Relaxed point defects in Ac8As8O25 (P1)

Each is one defect in a periodic cell, named by the atoms that it adds and removes. Nearby atoms may have rearranged, and its site needn't be the most stable one. Unless it was free, the lattice is the bulk crystal's, which may come from another functional.

One O vacancy (Ac16As16O49), relaxed in r2SCAN:
81
Lattice="5.6221 -0.674 9.8326 5.4763 9.9923 0.01 -13.3833 -10.6536 9.7991" pbc="T T T"
O 1.989 3.955 0.753
As 0.942 3.788 2.194
O 3.755 7.196 2.18
O 1.026 2.044 2.294
O 2.017 4.379 3.46
Ac 1.055 -0.112 3.581
As 3.637 7.044 3.921
O 4.672 5.611 4.107
O -0.774 -1.683 4.518
Ac -4.978 -3.943 4.817
Ac 3.809 3.322 5.037
O -0.505 1.178 5.351
O -4.704 -1.372 5.669
O 7.535 8.603 5.652
O -0.465 3.845 5.935
As 0.6 2.39 5.987
Ac -2.287 -0.515 6.283
O 2.251 4.983 6.415
As 1.006 -1.589 7.072
As -5.756 -1.545 7.121
O -2.928 1.828 7.095
O 3.833 1.827 7.052
O 6.562 6.662 7.147
O -5.642 -3.29 7.212
O -2.235 -2.677 7.571
O 0.537 2.19 7.722
As 3.348 5.566 7.666
O 2.103 -1.015 8.343
O -4.647 -0.95 8.355
Ac -5.634 -5.427 8.498
Ac 6.656 4.524 8.455
As -2.972 1.649 8.837
As 3.787 1.627 8.789
O -1.887 0.208 8.903
O 4.868 0.193 8.858
O -3.181 -4.607 9.106
O -7.396 -7.07 9.42
O 4.856 2.883 9.408
Ac -11.693 -9.254 9.696
Ac 0.566 0.627 9.653
Ac 9.398 7.944 9.946
Ac -2.897 -2.024 9.961
O -7.246 -4.089 10.142
O 5.142 5.755 10.239
O 0.909 3.264 10.582
As -6.143 -2.906 10.832
O -7.2 -1.453 10.769
O -0.425 -1.541 10.778
As 0.689 -2.956 10.865
Ac -8.953 -5.809 11.192
Ac 3.405 4.155 11.185
O -4.467 -0.374 11.294
O 2.32 -0.348 11.289
O -2.823 -3.527 11.967
As -5.347 -6.988 12.072
O -0.114 1.34 12.106
O -6.732 -6.105 12.317
O -9.019 -8.017 12.433
As -3.381 0.245 12.541
O 3.322 1.972 12.461
O 0.595 -3.162 12.602
O -6.204 -3.09 12.572
As 3.412 0.225 12.552
O -4.346 -6.341 13.271
Ac -0.07 -0.847 13.422
As -2.893 -3.724 13.708
O -1.769 -5.128 13.799
O -9.895 -9.943 13.983
O 2.35 0.059 13.996
O -1.869 -2.434 14.329
Ac -6.188 -4.67 14.516
Ac 2.783 2.605 14.923
O -1.585 0.408 15.153
As -6.021 -8.296 15.741
O -7.126 -6.878 15.664
Ac -3.425 -1.192 16.064
O -4.369 -5.701 16.17
O -3.369 -3.355 17.334
As -3.286 -5.102 17.426
O -6.06 -8.48 17.48
O -4.344 -5.261 18.869
